Relaxed structures from a DFT study of gaseous ZnH(OtBu); name: (tert-butoxo)hydridozinc

They can include metastable forms and fragments. An ion may have rearranged or come apart. Learned potentials proposed many of the starting structures.

The neutral form of ZnH(OtBu) (4 C, 10 H, 1 O and 1 Zn atoms, singlet), relaxed in ωB97X-D3(BJ):
16
pbc="F F F"
Zn -0.776 0.697 -2.503
H -1.043 0.486 -3.981
C 0.077 0.924 1.508
C -0.008 0.161 0.182
C -0.97 -1.026 0.317
C 1.383 -0.331 -0.235
O -0.505 1.072 -0.787
H -0.919 1.297 1.79
H 0.749 1.789 1.4
H 0.456 0.281 2.319
H -0.642 -1.733 1.096
H -1.033 -1.583 -0.636
H -1.979 -0.667 0.573
H 1.327 -0.887 -1.188
H 1.822 -1.005 0.518
H 2.06 0.526 -0.374

The cation of ZnH(OtBu) (4 C, 10 H, 1 O and 1 Zn atoms, charge +1, doublet), relaxed in ωB97X-D3(BJ):
16
pbc="F F F"
Zn -2.44 -1.17 0.657
H -3.389 -2.315 0.89
C 0.82 0.197 1.315
C 0.01 0.251 -0.094
C 0.381 1.561 -0.793
C 0.298 -1.015 -0.894
O -1.265 0.306 0.391
H 0.597 1.091 1.909
H 0.576 -0.722 1.863
H 1.872 0.186 0.992
H 0.144 2.427 -0.161
H -0.188 1.639 -1.732
H 1.454 1.566 -1.03
H 0.07 -1.926 -0.313
H -0.298 -1.013 -1.821
H 1.359 -1.063 -1.178

The anion of ZnH(OtBu) (4 C, 10 H, 1 O and 1 Zn atoms, charge -1, doublet), relaxed in ωB97X-D3(BJ):
16
pbc="F F F"
Zn 2.104 0.982 1.707
H 1.263 2.313 2.168
C -0.043 -1.475 -1.003
C 0.143 -0.245 -0.092
C 0.007 1.036 -0.941
C -0.956 -0.249 0.991
O 1.41 -0.325 0.487
H 0.063 -2.394 -0.404
H -1.03 -1.485 -1.5
H 0.745 -1.482 -1.774
H -0.976 1.105 -1.442
H 0.137 1.922 -0.298
H 0.797 1.051 -1.71
H -0.833 0.628 1.647
H -1.973 -0.225 0.557
H -0.857 -1.157 1.609
